Relaxed structures: Mo0.5W0.5Te2 on GaTe

In the stack, the two sheets are strained by up to about 3% to share a cell.

The stack (Ga26Mo8Te58W8), relaxed in r2SCAN+rVV10:
100
Lattice="14.4165 0 0 -7.2082 12.4849 0 0 0 26.4559" pbc="T T F"
Te 8.317 0.321 6.973
Te 4.438 1.28 6.973
Te 0.555 2.241 6.975
Te 11.089 3.203 6.973
Te 7.208 4.162 6.971
Te 3.328 5.121 6.972
Te -0.554 6.084 6.973
Te 9.98 7.043 6.972
Te 6.098 8.002 6.972
Te 2.217 8.963 6.973
Te -1.662 9.924 6.973
Te -5.545 10.883 6.974
Te 4.989 11.845 6.974
Ga 0 -0.001 8.264
Ga 10.535 0.965 8.265
Ga 6.656 1.922 8.266
Ga 2.776 2.879 8.265
Ga -1.109 3.845 8.264
Ga 9.424 4.804 8.266
Ga 5.546 5.761 8.266
Ga 1.665 6.719 8.265
Ga -2.221 7.684 8.265
Ga 8.314 8.641 8.265
Ga 4.434 9.602 8.265
Ga 0.557 10.566 8.266
Ga -3.325 11.523 8.265
Ga 10.531 0.964 10.687
Ga 6.656 1.922 10.689
Ga 2.779 2.88 10.685
Ga -1.109 3.848 10.685
Ga 9.424 4.805 10.688
Ga 5.547 5.761 10.688
Ga 1.667 6.724 10.688
Ga -2.219 7.684 10.688
Ga 8.314 8.639 10.687
Ga 4.431 9.6 10.687
Ga 0.554 10.565 10.69
Ga -3.323 11.52 10.687
Ga 7.207 12.482 10.684
Te 8.313 0.323 11.984
Te 4.438 1.272 11.977
Te 0.558 2.241 11.962
Te 11.09 3.21 11.974
Te 7.209 4.163 11.985
Te 3.335 5.12 11.979
Te -0.546 6.087 11.979
Te 9.98 7.042 11.984
Te 6.095 8.002 11.983
Te 2.217 8.966 11.987
Te -1.663 9.919 11.988
Te -5.549 10.876 11.972
Te 4.982 11.848 11.971
Te 7.518 2.249 15.878
Te 11.123 2.24 15.891
Te 0.306 2.25 15.902
Te 3.909 2.259 15.888
Te -1.5 5.367 15.883
Te 2.102 5.373 15.882
Te 5.713 5.374 15.873
Te 9.319 5.368 15.874
Te -3.293 8.496 15.878
Te 0.307 8.492 15.876
Te 3.917 8.492 15.879
Te 7.525 8.496 15.881
Te -5.091 11.624 15.89
Te -1.491 11.62 15.874
Te 2.117 11.609 15.876
Te 5.725 11.612 15.891
Mo 0.312 0.165 17.668
Mo 3.918 0.17 17.66
Mo 7.52 0.164 17.653
Mo 11.123 0.16 17.661
W -1.496 3.295 17.665
W 2.11 3.3 17.664
W 5.717 3.299 17.654
W 9.319 3.294 17.655
Mo -3.297 6.408 17.655
Mo 0.305 6.409 17.656
Mo 3.913 6.408 17.654
Mo 7.518 6.407 17.652
W -5.093 9.541 17.657
W -1.491 9.541 17.652
W 2.112 9.536 17.652
W 5.719 9.535 17.658
Te 11.119 2.249 19.432
Te 0.31 2.252 19.436
Te 3.917 2.253 19.43
Te 7.518 2.25 19.426
Te -1.495 5.374 19.434
Te 2.111 5.376 19.434
Te 5.716 5.373 19.429
Te 9.319 5.372 19.43
Te -3.292 8.494 19.426
Te 0.309 8.494 19.426
Te 3.914 8.492 19.427
Te 7.52 8.491 19.428
Te -5.093 11.614 19.436
Te -1.49 11.615 19.43
Te 2.111 11.612 19.431
Te 5.716 11.611 19.437
